Relaxed structures from a DFT study of a free-standing 0.99 nm thick (110) film of CuAl2 (I4/mcm); 9 atomic layers, both faces Al-terminated and cut 1.35 Å above the next Al layer, with 4.9 F atoms/nm² adsorbed in an ordered layer on the top face

They can include metastable forms, forms that only their symmetry keeps from distorting, and reference structures, such as a clean host or a free molecule. Many lattices were held, and may come from another functional.

A film (10 Al, 4 Cu and 1 F atoms), relaxed in PBEsol:
15
Lattice="4.7938 0 0 2.3969 4.2391 0 0 0 23.5" pbc="T T F"
Al 4.8 0.689 7.428
Al 4.826 3.433 7.426
Al 2.42 2.055 8.663
Cu 3.619 4.176 9.582
Cu 6.017 4.171 9.581
Al 4.816 2.054 10.288
Al 2.447 0.706 11.685
Al 2.419 3.398 11.682
Al 4.841 2.05 12.981
Cu 3.643 4.169 13.799
Cu 6.039 4.173 13.831
Al 2.444 2.05 14.51
Al 4.89 0.753 15.919
Al 4.804 3.36 15.922
F 6.049 4.174 17.053

A film (10 Al, 4 Cu and 1 F atoms), relaxed in PBEsol:
15
Lattice="4.7938 0 0 2.3969 4.2391 0 0 0 23.5" pbc="T T F"
Al 4.797 0.755 7.509
Al 4.797 3.492 7.508
Al 2.399 2.123 8.75
Cu 1.2 0.003 9.659
Cu 3.597 0.004 9.658
Al 4.796 2.123 10.366
Al 2.394 0.769 11.759
Al 2.394 3.479 11.76
Al 4.787 2.124 13.076
Cu 1.192 0.005 13.896
Cu 3.589 0.004 13.896
Al 2.39 2.124 14.446
Al 4.785 0.47 16.124
Al 4.786 3.791 16.126
F 4.785 2.13 16.886

A film (10 Al, 4 Cu and 1 F atoms), relaxed in PBEsol:
15
Lattice="4.7938 0 0 2.3969 4.2391 0 0 0 23.5" pbc="T T F"
Al 4.83 0.829 7.496
Al 4.797 3.572 7.496
Al 2.416 2.201 8.732
Cu 3.615 0.081 9.644
Cu 1.218 0.081 9.651
Al 4.813 2.201 10.355
Al 2.403 0.855 11.749
Al 2.43 3.547 11.749
Al 4.813 2.201 13.047
Cu 1.218 0.081 13.894
Cu 3.615 0.081 13.865
Al 2.416 2.201 14.576
Al 4.771 0.897 15.984
Al 4.855 3.504 15.984
F 1.218 0.081 17.117

A film (10 Al, 4 Cu and 1 F atoms), relaxed in r2SCAN:
15
Lattice="4.7938 0 0 2.3969 4.2391 0 0 0 23.5" pbc="T T F"
Al 4.833 0.831 7.516
Al 4.794 3.57 7.516
Al 2.416 2.201 8.751
Cu 1.218 0.081 9.664
Cu 3.615 0.081 9.657
Al 4.813 2.201 10.344
Al 2.405 0.854 11.758
Al 2.428 3.548 11.758
Al 4.813 2.201 13.045
Cu 1.218 0.081 13.896
Cu 3.615 0.081 13.882
Al 2.416 2.201 14.505
Al 4.776 0.905 15.982
Al 4.851 3.496 15.982
F 1.218 0.081 17.085
